Relaxed structures from a DFT study of the Si vacancy at the Si core of the basal 90° Shockley partial in SiC (P63mc)

They can include metastable forms and reference structures, such as a clean host or a free molecule. Learned potentials proposed many of the starting structures, and made any amorphous part.

The defect in the dipole's cell (C448Si447, charge -1, net moment 1 μB), relaxed in r2SCAN:
895
Lattice="19.5304 -20.1947 -1.4829 17.7455 20.1947 1.5496 0 0 12.3107" pbc="T T T"
C 7.01 -2.98 -0.085
Si 5.331 -2.254 -0.103
C 19.094 -17.97 -0.027
Si 20.893 -17.346 -0.031
C 20.98 -15.452 -0.009
C 15.684 -15.425 -0.002
Si 17.457 -14.802 -0.002
Si 22.773 -14.827 -0.005
C 17.499 -12.907 0.016
C 22.814 -12.922 0.019
Si 15.736 -12.276 0.019
Si 21.041 -12.286 0.019
Si 26.389 -12.316 0.039
C 10.43 -10.418 0.031
C 15.738 -10.395 0.035
C 21.054 -10.39 0.036
C 26.401 -10.401 0.043
Si 13.964 -9.78 0.037
Si 19.275 -9.758 0.038
Si 24.621 -9.748 0.04
C 8.65 -7.953 0.009
C 24.619 -7.835 0.05
C 29.975 -7.833 0.042
Si 10.422 -7.359 0.04
C 31.81 -5.317 0.023
Si 6.935 -4.854 -0.032
Si 28.205 -4.604 0.023
C 33.724 -2.807 -0.002
C 28.239 -2.688 -0.007
Si 31.948 -2.15 -0.014
Si 26.349 -2.067 -0.039
C 13.944 -7.9 0.052
C 19.255 -7.861 0.054
Si 15.7 -7.257 0.058
Si 21.028 -7.226 0.054
Si 26.404 -7.18 0.05
C 10.414 -5.509 0.062
C 15.649 -5.373 0.079
C 20.976 -5.335 0.071
C 26.397 -5.269 0.051
Si 12.142 -4.82 0.082
Si 17.399 -4.725 0.08
Si 22.749 -4.686 0.071
C 12.086 -2.934 0.127
C 17.285 -2.833 0.101
C 22.636 -2.793 0.093
Si 15.489 -2.218 0.115
Si 20.812 -2.181 0.096
C 15.263 -0.333 0.144
C 20.592 -0.298 0.12
Si 18.787 0.325 0.117
Si 10.322 -2.409 0.154
Si 13.435 0.278 0.192
C 9.899 -0.575 0.45
C 8.309 -0.56 1.099
C 4.434 -2.875 1.448
Si 7.891 -2.393 1.44
C 2.925 -0.318 1.415
C 29.531 -0.187 1.399
Si 4.754 0.292 1.366
C 4.934 2.183 1.429
Si 6.776 2.766 1.436
Si 18.235 -17.333 1.515
C 23.655 -15.472 1.53
C 18.325 -15.44 1.533
Si 14.834 -14.771 1.541
Si 20.106 -14.812 1.534
Si 7.768 -7.353 1.541
C 7.781 -5.495 1.522
C 30.998 -2.758 1.539
Si 2.708 -2.214 1.453
Si 34.658 -2.183 1.531
Si 29.202 -2.06 1.51
C 34.859 -0.29 1.502
Si 36.666 0.334 1.508
Si 31.348 0.389 1.47
C 31.571 2.276 1.524
Si 33.344 2.879 1.527
C 6.819 4.674 1.49
C 8.637 7.216 1.549
C 12.209 9.775 1.546
Si 10.431 10.435 1.536
Si 15.777 10.408 1.548
C 15.799 12.311 1.528
C 21.101 12.284 1.536
Si 17.583 12.933 1.527
Si 22.873 12.886 1.537
Si 12.24 12.975 1.522
C 17.642 14.826 1.506
C 22.908 14.763 1.513
Si 14.092 15.488 1.502
Si 19.432 15.453 1.502
C 19.549 17.35 1.471
Si 17.802 17.997 1.474
C 14.86 -12.889 1.557
C 20.151 -12.912 1.554
C 25.488 -12.947 1.571
Si 13.091 -12.273 1.561
Si 18.383 -12.281 1.557
Si 23.713 -12.294 1.563
C 13.089 -10.405 1.573
C 18.391 -10.391 1.574
C 23.727 -10.389 1.576
Si 11.314 -9.809 1.572
Si 16.616 -9.763 1.577
Si 21.947 -9.748 1.576
Si 27.293 -9.748 1.585
C 11.304 -7.946 1.58
C 16.593 -7.873 1.594
C 21.937 -7.842 1.59
C 27.299 -7.824 1.587
Si 13.057 -7.299 1.593
Si 18.358 -7.239 1.596
Si 23.72 -7.194 1.588
Si 29.084 -7.178 1.583
C 13.022 -5.424 1.617
C 18.302 -5.351 1.614
C 23.688 -5.29 1.599
C 29.101 -5.258 1.573
Si 9.544 -4.919 1.602
Si 14.757 -4.752 1.623
Si 20.064 -4.707 1.613
Si 30.921 -4.66 1.561
Si 25.475 -4.601 1.582
C 19.946 -2.816 1.632
C 25.417 -2.668 1.577
Si 18.139 -2.199 1.639
Si 23.551 -2.124 1.603
C 23.345 -0.244 1.629
Si 21.488 0.351 1.634
C 10.512 2.083 1.645
C 15.945 2.202 1.643
C 21.262 2.238 1.636
Si 12.308 2.768 1.642
Si 17.71 2.838 1.632
Si 22.992 2.903 1.642
Si 28.175 3.011 1.569
C 12.239 4.67 1.599
C 17.619 4.727 1.607
C 22.922 4.78 1.622
C 28.172 4.86 1.571
Si 8.627 5.285 1.557
Si 14.024 5.33 1.599
Si 19.385 5.366 1.606
Si 24.677 5.414 1.612
Si 29.944 5.444 1.559
C 13.994 7.238 1.575
C 19.341 7.26 1.585
C 24.648 7.292 1.59
C 29.953 7.316 1.571
Si 12.206 7.863 1.565
Si 17.561 7.88 1.577
Si 22.875 7.89 1.587
Si 28.179 7.915 1.574
C 17.551 9.772 1.556
C 22.859 9.765 1.568
Si 21.092 10.396 1.558
Si 26.399 10.376 1.573
C 9.558 -3.088 1.664
C 14.656 -2.859 1.652
Si 12.872 -2.261 1.676
C 17.934 -0.315 1.656
Si 16.119 0.309 1.673
C 12.582 -0.378 1.758
C 26.51 2.173 1.788
Si 10.709 0.184 1.888
C 26.905 0.772 2.394
Si 7.491 0.206 2.746
C 5.616 -0.361 2.876
Si 28.76 0.614 2.876
Si 20.894 -17.345 3.047
Si 6.935 -4.854 3.046
C 7.01 -2.98 2.993
Si 5.331 -2.254 2.975
C 32.216 -0.26 3.005
Si 2.063 0.321 2.963
Si 34.014 0.35 3.039
C 7.684 2.103 2.965
C 2.235 2.213 2.985
Si 4.05 2.825 2.977
Si 5.928 5.331 3.031
C 14.973 14.843 3.045
C 20.288 14.808 3.046
Si 22.069 15.422 3.042
Si 16.773 15.467 3.041
C 16.887 17.365 3.018
C 19.096 -17.969 3.051
C 20.981 -15.451 3.069
C 15.689 -15.421 3.076
Si 17.461 -14.8 3.077
Si 22.773 -14.827 3.073
C 17.5 -12.906 3.094
C 22.815 -12.921 3.096
Si 15.737 -12.273 3.098
Si 21.042 -12.283 3.096
Si 26.389 -12.314 3.117
C 10.43 -10.415 3.11
C 15.738 -10.393 3.114
C 21.056 -10.387 3.112
C 26.4 -10.397 3.12
Si 13.964 -9.779 3.115
Si 19.276 -9.755 3.115
Si 24.622 -9.742 3.117
C 8.649 -7.952 3.087
C 13.944 -7.899 3.13
C 19.258 -7.858 3.131
C 24.621 -7.823 3.126
C 29.976 -7.832 3.123
Si 10.422 -7.359 3.118
Si 15.7 -7.257 3.136
Si 21.033 -7.22 3.131
Si 26.403 -7.165 3.122
C 10.414 -5.509 3.14
C 20.984 -5.328 3.145
C 31.813 -5.316 3.103
C 26.392 -5.239 3.124
Si 22.759 -4.67 3.139
Si 28.187 -4.574 3.1
C 22.658 -2.773 3.148
C 33.731 -2.809 3.077
C 28.19 -2.61 3.071
Si 31.96 -2.146 3.064
Si 26.293 -2.004 3.128
C 34.197 2.24 3.063
C 29.038 2.431 3.089
Si 9.546 2.691 3.135
Si 30.778 2.96 3.076
C 9.528 4.624 3.114
C 14.939 4.709 3.144
C 20.281 4.741 3.15
C 30.819 4.83 3.094
Si 11.322 5.295 3.128
Si 16.714 5.353 3.141
Si 27.304 5.465 3.115
C 11.312 7.218 3.106
C 16.673 7.252 3.119
C 21.997 7.273 3.13
C 27.297 7.327 3.115
Si 9.532 7.864 3.089
Si 14.887 7.872 3.111
Si 20.222 7.885 3.121
Si 25.522 7.908 3.123
C 9.539 9.785 3.076
C 14.883 9.772 3.09
C 20.208 9.77 3.1
C 25.512 9.771 3.113
Si 13.106 10.416 3.082
Si 18.439 10.405 3.092
Si 23.74 10.384 3.104
C 13.127 12.328 3.065
C 18.457 12.301 3.07
C 23.74 12.259 3.082
Si 14.918 12.947 3.063
Si 20.234 12.919 3.069
C 15.65 -5.373 3.157
Si 12.142 -4.82 3.16
Si 17.4 -4.725 3.157
C 12.086 -2.934 3.205
C 17.285 -2.833 3.177
Si 10.322 -2.409 3.232
Si 15.489 -2.219 3.192
Si 20.825 -2.179 3.162
C 15.263 -0.334 3.22
C 20.629 -0.296 3.174
Si 18.803 0.326 3.182
Si 24.148 0.41 3.198
C 13.25 2.17 3.193
C 18.617 2.217 3.172
C 23.879 2.283 3.183
Si 15.026 2.817 3.176
Si 20.37 2.852 3.17
Si 25.592 2.955 3.218
C 25.557 4.821 3.153
Si 22.036 5.389 3.152
C 26.018 -0.085 3.277
Si 13.435 0.278 3.269
C 9.899 -0.575 3.527
C 8.309 -0.56 4.176
C 29.582 -0.175 4.418
Si 4.753 0.292 4.444
C 4.434 -2.875 4.526
Si 7.89 -2.393 4.518
Si 2.708 -2.213 4.531
C 2.923 -0.318 4.493
Si 31.384 0.393 4.527
C 4.934 2.183 4.508
Si 6.776 2.766 4.514
C 19.549 17.351 4.549
C 17.995 19.893 4.528
Si 18.237 -17.333 4.595
C 23.654 -15.472 4.608
C 18.326 -15.44 4.612
Si 14.832 -14.774 4.619
Si 20.107 -14.811 4.612
C 14.859 -12.89 4.634
C 20.152 -12.911 4.631
C 25.488 -12.947 4.649
Si 13.092 -12.271 4.64
Si 18.383 -12.28 4.635
Si 23.712 -12.293 4.639
Si 7.768 -7.353 4.62
C 7.781 -5.496 4.6
C 29.095 -5.237 4.645
Si 30.921 -4.656 4.638
C 30.994 -2.754 4.613
Si 34.661 -2.183 4.61
Si 29.204 -2.04 4.582
C 34.865 -0.289 4.582
Si 36.669 0.334 4.587
C 31.589 2.281 4.604
Si 33.357 2.883 4.608
Si 28.173 3.036 4.641
C 6.819 4.675 4.568
C 28.182 4.882 4.647
Si 8.627 5.286 4.634
Si 29.95 5.457 4.637
C 8.636 7.217 4.627
C 29.956 7.326 4.649
Si 12.206 7.863 4.643
C 12.209 9.775 4.623
C 17.552 9.772 4.634
C 22.858 9.767 4.645
Si 10.432 10.436 4.615
Si 15.777 10.408 4.626
Si 21.091 10.397 4.636
C 15.8 12.311 4.606
C 21.1 12.285 4.613
Si 17.583 12.933 4.605
Si 22.872 12.887 4.615
Si 12.242 12.975 4.602
C 17.642 14.826 4.584
C 22.908 14.764 4.59
Si 14.095 15.488 4.581
Si 19.432 15.453 4.579
Si 17.803 17.997 4.552
C 13.09 -10.404 4.652
C 18.391 -10.391 4.651
C 23.727 -10.387 4.652
Si 11.314 -9.808 4.651
Si 16.616 -9.762 4.655
Si 21.946 -9.748 4.654
Si 27.292 -9.744 4.66
C 11.304 -7.945 4.658
C 16.593 -7.872 4.672
C 21.936 -7.842 4.668
C 27.297 -7.815 4.661
Si 13.057 -7.298 4.671
Si 18.359 -7.238 4.673
Si 23.716 -7.194 4.667
Si 29.082 -7.169 4.657
C 13.023 -5.424 4.695
C 18.305 -5.35 4.69
C 23.681 -5.29 4.677
Si 9.544 -4.919 4.68
Si 14.757 -4.752 4.7
Si 20.067 -4.706 4.688
Si 25.463 -4.61 4.666
C 9.558 -3.088 4.742
C 14.656 -2.859 4.729
C 19.953 -2.813 4.701
C 25.386 -2.69 4.675
Si 18.142 -2.199 4.712
Si 23.52 -2.136 4.697
C 17.942 -0.314 4.723
C 23.292 -0.259 4.731
Si 16.122 0.309 4.745
Si 21.467 0.345 4.719
C 10.512 2.083 4.722
C 15.946 2.202 4.719
C 21.261 2.233 4.712
Si 12.308 2.768 4.719
Si 17.711 2.837 4.708
Si 23 2.88 4.721
C 12.239 4.671 4.677
C 17.619 4.727 4.684
C 22.925 4.765 4.694
Si 14.024 5.33 4.676
Si 19.385 5.365 4.683
Si 24.67 5.425 4.691
C 13.994 7.238 4.653
C 19.341 7.26 4.662
C 24.646 7.298 4.666
Si 17.561 7.88 4.655
Si 22.873 7.894 4.664
Si 28.18 7.921 4.654
Si 26.398 10.378 4.651
Si 12.872 -2.261 4.753
C 12.582 -0.378 4.835
C 26.436 2.41 4.774
Si 10.709 0.184 4.966
Si 26.64 0.574 5.024
Si 7.491 0.206 5.824
Si 28.823 0.561 5.944
C 5.616 -0.361 5.954
Si 2.062 0.321 6.042
C 7.684 2.103 6.043
C 19.094 -17.97 6.132
Si 20.893 -17.346 6.126
C 20.98 -15.451 6.147
Si 6.935 -4.854 6.124
C 7.01 -2.98 6.071
Si 5.331 -2.254 6.053
Si 31.956 -2.147 6.142
C 32.213 -0.259 6.082
Si 34.014 0.351 6.117
C 2.234 2.213 6.064
C 34.2 2.241 6.144
Si 4.05 2.825 6.055
Si 30.766 2.948 6.15
Si 5.928 5.332 6.108
C 13.128 12.328 6.143
C 18.457 12.301 6.148
Si 14.919 12.946 6.141
Si 20.234 12.919 6.147
C 14.974 14.842 6.123
C 20.288 14.809 6.124
Si 22.069 15.422 6.12
Si 16.775 15.467 6.12
C 16.889 17.365 6.097
C 15.686 -15.424 6.154
Si 17.458 -14.801 6.154
Si 22.773 -14.827 6.15
C 17.499 -12.907 6.171
C 22.814 -12.921 6.173
Si 15.736 -12.275 6.176
Si 21.041 -12.284 6.173
Si 26.389 -12.314 6.194
C 10.43 -10.417 6.189
C 15.738 -10.395 6.191
C 21.054 -10.389 6.189
C 26.4 -10.397 6.196
Si 13.964 -9.779 6.194
Si 19.275 -9.757 6.193
Si 24.621 -9.744 6.194
C 8.649 -7.954 6.165
C 13.945 -7.899 6.208
C 19.256 -7.86 6.209
C 24.618 -7.827 6.204
C 29.974 -7.828 6.197
Si 10.422 -7.359 6.197
Si 15.701 -7.257 6.214
Si 21.029 -7.224 6.21
Si 26.401 -7.169 6.2
C 10.414 -5.509 6.217
C 15.65 -5.373 6.234
C 20.978 -5.333 6.224
C 31.812 -5.317 6.179
C 26.385 -5.247 6.204
Si 12.142 -4.82 6.238
Si 17.4 -4.724 6.233
Si 22.75 -4.681 6.222
Si 28.181 -4.571 6.18
C 22.639 -2.788 6.234
C 33.728 -2.809 6.153
C 28.171 -2.6 6.152
Si 20.812 -2.181 6.243
C 18.613 2.217 6.249
C 29.013 2.406 6.156
Si 9.546 2.691 6.213
Si 20.367 2.851 6.248
C 9.528 4.624 6.192
C 14.939 4.709 6.221
C 20.28 4.739 6.226
C 25.545 4.84 6.239
C 30.814 4.822 6.169
Si 11.322 5.295 6.206
Si 16.714 5.353 6.218
Si 22.037 5.382 6.229
Si 27.3 5.468 6.195
C 11.311 7.218 6.183
C 16.673 7.252 6.196
C 21.998 7.27 6.206
C 27.295 7.33 6.193
Si 9.531 7.865 6.167
Si 14.887 7.872 6.189
Si 20.223 7.884 6.198
Si 25.52 7.909 6.204
C 9.537 9.786 6.154
C 14.884 9.772 6.168
C 20.209 9.769 6.178
C 25.511 9.772 6.191
Si 13.106 10.416 6.16
Si 18.44 10.405 6.17
Si 23.739 10.385 6.182
C 23.74 12.26 6.16
C 12.086 -2.934 6.283
C 17.287 -2.832 6.251
Si 10.322 -2.409 6.309
Si 15.491 -2.218 6.268
Si 26.231 -2.064 6.261
C 15.265 -0.333 6.294
C 20.602 -0.298 6.254
Si 13.436 0.278 6.345
Si 18.791 0.325 6.26
Si 24.062 0.374 6.329
C 13.25 2.17 6.27
C 23.868 2.265 6.269
Si 15.026 2.817 6.253
Si 25.57 2.978 6.296
C 25.841 -0.221 6.489
C 9.899 -0.575 6.605
C 8.31 -0.56 7.254
C 29.597 -0.194 7.514
Si 4.754 0.292 7.522
C 4.434 -2.875 7.604
Si 7.891 -2.393 7.596
Si 2.708 -2.213 7.609
C 2.924 -0.318 7.571
Si 31.382 0.387 7.615
C 4.934 2.183 7.585
Si 6.776 2.766 7.591
C 6.819 4.674 7.646
C 19.549 17.351 7.627
Si 17.803 17.997 7.63
C 17.993 19.893 7.61
Si 18.231 -17.335 7.673
C 23.654 -15.472 7.685
C 18.323 -15.442 7.69
Si 14.825 -14.779 7.696
Si 20.105 -14.813 7.69
C 14.856 -12.894 7.712
C 20.15 -12.913 7.709
C 25.488 -12.947 7.726
Si 13.089 -12.276 7.718
Si 18.382 -12.282 7.713
Si 23.712 -12.295 7.717
C 13.089 -10.407 7.73
C 18.39 -10.393 7.729
C 23.726 -10.39 7.729
Si 11.314 -9.81 7.729
Si 16.615 -9.764 7.733
Si 21.944 -9.753 7.732
Si 27.292 -9.748 7.737
C 11.305 -7.946 7.736
C 16.592 -7.873 7.749
C 21.93 -7.85 7.746
C 27.298 -7.823 7.736
Si 7.768 -7.353 7.697
Si 13.057 -7.299 7.749
Si 23.709 -7.208 7.747
Si 29.08 -7.172 7.733
C 7.781 -5.496 7.678
C 29.093 -5.242 7.72
Si 30.92 -4.66 7.714
C 30.992 -2.761 7.689
Si 34.657 -2.183 7.688
Si 29.196 -2.053 7.668
C 34.853 -0.289 7.667
Si 36.663 0.334 7.668
C 31.58 2.276 7.68
Si 33.35 2.881 7.685
Si 28.158 3.015 7.715
C 28.176 4.868 7.721
Si 8.627 5.286 7.712
Si 29.944 5.449 7.713
C 8.636 7.217 7.704
C 13.994 7.238 7.73
C 19.342 7.259 7.739
C 24.643 7.302 7.748
C 29.954 7.32 7.726
Si 12.206 7.863 7.72
Si 17.562 7.88 7.733
Si 22.872 7.895 7.742
Si 28.179 7.917 7.734
C 12.208 9.776 7.701
C 17.552 9.772 7.712
C 22.857 9.768 7.723
Si 10.431 10.437 7.691
Si 15.778 10.408 7.704
Si 21.09 10.397 7.714
Si 26.398 10.375 7.73
C 15.8 12.31 7.684
C 21.1 12.285 7.691
Si 17.584 12.933 7.683
Si 22.872 12.886 7.693
Si 12.241 12.975 7.678
C 17.642 14.826 7.662
C 22.908 14.764 7.668
Si 14.095 15.488 7.658
Si 19.432 15.453 7.658
Si 18.357 -7.24 7.751
C 13.023 -5.424 7.772
C 18.301 -5.352 7.768
C 23.667 -5.312 7.758
Si 9.544 -4.919 7.757
Si 14.758 -4.751 7.778
Si 20.063 -4.709 7.767
Si 25.449 -4.649 7.758
C 9.558 -3.088 7.82
C 14.658 -2.858 7.806
C 19.945 -2.816 7.782
C 25.35 -2.759 7.777
Si 12.873 -2.261 7.83
Si 18.137 -2.198 7.791
Si 23.494 -2.153 7.79
C 17.931 -0.313 7.802
C 23.21 -0.278 7.837
Si 16.118 0.309 7.823
Si 21.423 0.34 7.811
C 10.512 2.083 7.8
C 15.943 2.202 7.796
C 21.25 2.232 7.792
C 26.423 2.386 7.829
Si 12.308 2.768 7.797
Si 17.708 2.837 7.785
Si 22.992 2.876 7.805
C 12.239 4.67 7.754
C 17.618 4.727 7.761
C 22.921 4.763 7.772
Si 14.024 5.33 7.754
Si 19.385 5.365 7.761
Si 24.665 5.428 7.778
C 12.584 -0.378 7.912
Si 10.71 0.184 8.043
Si 26.597 0.538 8.117
Si 7.491 0.206 8.902
C 5.617 -0.361 9.032
Si 28.778 0.546 9.017
C 7.01 -2.98 9.148
Si 5.331 -2.255 9.13
Si 2.062 0.321 9.12
C 7.684 2.103 9.12
C 2.234 2.212 9.142
Si 4.05 2.825 9.133
C 19.092 -17.97 9.208
Si 20.892 -17.346 9.203
C 20.979 -15.452 9.225
C 15.68 -15.427 9.232
Si 17.454 -14.804 9.232
Si 22.773 -14.828 9.228
C 17.498 -12.909 9.249
C 8.65 -7.954 9.242
Si 6.935 -4.854 9.201
C 33.726 -2.808 9.23
C 28.161 -2.62 9.231
Si 31.951 -2.15 9.221
C 32.183 -0.259 9.182
Si 33.996 0.35 9.206
C 34.19 2.239 9.223
C 29 2.389 9.226
Si 30.749 2.94 9.224
C 30.807 4.815 9.245
Si 5.928 5.331 9.186
Si 9.531 7.863 9.244
C 9.538 9.784 9.23
C 14.884 9.772 9.246
Si 13.106 10.416 9.237
Si 18.44 10.405 9.248
C 13.127 12.327 9.219
C 18.458 12.301 9.226
C 23.741 12.258 9.238
Si 14.919 12.946 9.219
Si 20.234 12.918 9.225
C 14.973 14.842 9.2
C 20.288 14.808 9.202
Si 22.069 15.422 9.198
Si 16.774 15.468 9.197
C 16.887 17.366 9.174
C 22.814 -12.923 9.251
Si 15.734 -12.278 9.254
Si 21.041 -12.287 9.251
Si 26.389 -12.316 9.272
C 10.43 -10.42 9.266
C 15.738 -10.397 9.269
C 21.053 -10.393 9.267
C 26.4 -10.4 9.274
Si 13.964 -9.781 9.271
Si 19.274 -9.759 9.271
Si 24.62 -9.749 9.272
C 13.944 -7.9 9.286
C 19.253 -7.863 9.287
C 24.616 -7.837 9.282
C 29.975 -7.835 9.271
Si 10.422 -7.359 9.274
Si 15.7 -7.258 9.291
Si 21.025 -7.229 9.288
Si 26.402 -7.186 9.279
C 10.415 -5.509 9.295
C 15.65 -5.373 9.312
C 20.971 -5.338 9.303
C 26.387 -5.279 9.282
C 31.812 -5.319 9.255
Si 12.142 -4.82 9.315
Si 17.4 -4.725 9.312
Si 22.744 -4.693 9.306
Si 28.177 -4.585 9.258
C 17.286 -2.832 9.332
C 22.623 -2.8 9.324
Si 15.49 -2.218 9.347
Si 20.801 -2.183 9.327
Si 26.197 -2.094 9.338
C 20.569 -0.301 9.342
Si 18.775 0.324 9.343
C 13.25 2.17 9.348
C 18.607 2.217 9.328
C 23.861 2.258 9.347
Si 9.546 2.691 9.29
Si 15.026 2.817 9.332
Si 20.361 2.853 9.326
C 9.529 4.624 9.269
C 14.939 4.709 9.299
C 20.279 4.741 9.305
C 25.543 4.821 9.315
Si 11.322 5.295 9.283
Si 16.714 5.353 9.296
Si 22.036 5.388 9.304
Si 27.297 5.451 9.275
C 11.312 7.218 9.261
C 16.674 7.252 9.274
C 21.997 7.273 9.282
C 27.296 7.319 9.271
Si 14.887 7.872 9.267
Si 20.223 7.885 9.276
Si 25.522 7.9 9.286
C 20.208 9.769 9.256
C 25.512 9.767 9.271
Si 23.74 10.382 9.26
C 12.087 -2.934 9.36
Si 10.323 -2.409 9.387
C 15.265 -0.333 9.374
Si 13.436 0.278 9.423
Si 24.033 0.358 9.401
Si 25.581 2.942 9.387
C 25.788 -0.267 9.584
C 9.899 -0.575 9.682
C 8.31 -0.56 10.331
C 2.924 -0.318 10.648
C 29.475 -0.18 10.634
Si 4.754 0.292 10.599
Si 18.23 -17.335 10.749
C 4.434 -2.875 10.681
Si 7.891 -2.393 10.673
Si 2.708 -2.214 10.686
Si 29.189 -2.065 10.746
C 34.853 -0.29 10.743
Si 36.663 0.333 10.745
Si 31.315 0.391 10.709
C 4.934 2.182 10.663
Si 6.776 2.766 10.669
C 6.819 4.674 10.723
C 17.642 14.826 10.74
C 22.908 14.763 10.746
Si 14.093 15.488 10.735
Si 19.432 15.453 10.735
C 19.548 17.351 10.705
Si 17.802 17.997 10.708
C 17.992 19.892 10.687
C 23.654 -15.473 10.763
C 18.322 -15.442 10.766
Si 14.822 -14.783 10.774
Si 20.105 -14.813 10.767
C 14.854 -12.897 10.79
C 20.15 -12.913 10.787
C 25.488 -12.948 10.804
Si 13.088 -12.277 10.793
Si 18.382 -12.283 10.79
Si 23.712 -12.296 10.795
C 13.089 -10.408 10.807
C 18.39 -10.393 10.807
C 23.726 -10.392 10.808
Si 11.314 -9.81 10.805
Si 16.615 -9.764 10.81
Si 21.942 -9.756 10.809
Si 27.293 -9.751 10.817
C 11.304 -7.947 10.813
C 16.592 -7.873 10.827
C 21.926 -7.857 10.823
C 27.298 -7.828 10.818
Si 7.769 -7.353 10.774
Si 13.057 -7.299 10.826
Si 18.357 -7.24 10.829
Si 23.705 -7.217 10.825
Si 29.082 -7.181 10.807
C 7.781 -5.496 10.755
C 13.023 -5.424 10.85
C 18.301 -5.352 10.847
C 23.659 -5.331 10.839
C 29.099 -5.261 10.79
Si 9.544 -4.919 10.835
Si 20.062 -4.709 10.848
Si 25.442 -4.679 10.829
Si 30.918 -4.66 10.789
C 25.335 -2.821 10.836
C 30.992 -2.757 10.76
Si 34.656 -2.184 10.765
C 31.56 2.273 10.759
Si 33.336 2.877 10.764
Si 28.127 2.975 10.79
C 12.239 4.67 10.832
C 17.618 4.727 10.84
C 22.92 4.775 10.846
C 28.175 4.846 10.799
Si 8.627 5.285 10.789
Si 14.024 5.33 10.832
Si 19.384 5.366 10.839
Si 29.936 5.437 10.791
C 8.637 7.216 10.782
C 13.994 7.238 10.808
C 19.341 7.26 10.818
C 24.65 7.282 10.833
C 29.953 7.313 10.803
Si 12.206 7.862 10.798
Si 17.561 7.88 10.81
Si 22.876 7.886 10.821
Si 28.179 7.912 10.81
C 12.209 9.775 10.778
C 17.551 9.772 10.789
C 22.86 9.762 10.801
Si 10.431 10.434 10.767
Si 15.777 10.408 10.782
Si 21.092 10.395 10.791
Si 26.399 10.375 10.807
C 15.8 12.311 10.761
C 21.101 12.283 10.769
Si 17.583 12.933 10.76
Si 22.873 12.885 10.771
Si 12.241 12.974 10.755
Si 14.757 -4.751 10.856
C 9.559 -3.088 10.897
C 14.657 -2.858 10.885
C 19.943 -2.817 10.867
Si 12.873 -2.261 10.908
Si 18.137 -2.198 10.873
Si 23.5 -2.158 10.866
C 17.93 -0.313 10.89
C 23.183 -0.28 10.906
Si 16.117 0.309 10.906
Si 21.415 0.338 10.885
C 10.512 2.083 10.878
C 15.943 2.202 10.876
C 21.249 2.233 10.868
C 26.431 2.316 10.893
Si 12.308 2.768 10.875
Si 17.708 2.837 10.865
Si 22.985 2.898 10.87
Si 24.68 5.397 10.863
C 12.583 -0.378 10.99
Si 10.709 0.184 11.121
Si 26.339 0.233 11.458
Si 7.491 0.206 11.979
C 5.617 -0.361 12.109
C 32.179 -0.26 12.247
Si 2.063 0.321 12.196
Si 28.644 0.533 12.189
C 7.684 2.103 12.198
C 2.234 2.212 12.218
Si 4.05 2.825 12.21
Si 33.994 0.349 12.275
C 34.189 2.238 12.297
C 28.98 2.376 12.318
Si 30.732 2.929 12.304
C 9.529 4.624 12.347
C 30.801 4.808 12.326
Si 5.929 5.331 12.263
Si 27.302 5.445 12.346
C 11.312 7.217 12.338
C 27.296 7.315 12.348
Si 9.532 7.863 12.322
Si 14.887 7.872 12.344
C 9.539 9.783 12.308
C 14.883 9.772 12.323
C 20.209 9.769 12.333
C 25.513 9.769 12.347
Si 13.106 10.416 12.315
Si 18.44 10.405 12.325
Si 23.741 10.382 12.337
C 13.127 12.327 12.298
C 18.458 12.301 12.303
C 23.741 12.257 12.315
Si 14.918 12.946 12.296
Si 20.235 12.918 12.303
C 14.972 14.843 12.278
C 20.288 14.808 12.279
Si 22.069 15.422 12.275
Si 16.773 15.468 12.275
C 16.886 17.366 12.252
Si 24.108 0.479 12.361
C 13.25 2.17 12.427
C 18.612 2.217 12.408
C 23.841 2.329 12.418
Si 9.546 2.691 12.368
Si 15.026 2.817 12.41
Si 20.367 2.853 12.404
Si 25.616 2.852 12.446
C 14.939 4.709 12.377
C 20.279 4.741 12.383
C 25.571 4.768 12.42
Si 11.322 5.295 12.361
Si 16.714 5.353 12.374
Si 22.036 5.386 12.384
C 16.673 7.252 12.352
C 21.996 7.271 12.362
Si 20.223 7.884 12.354
Si 25.525 7.904 12.36
C 17.995 19.892 13.762
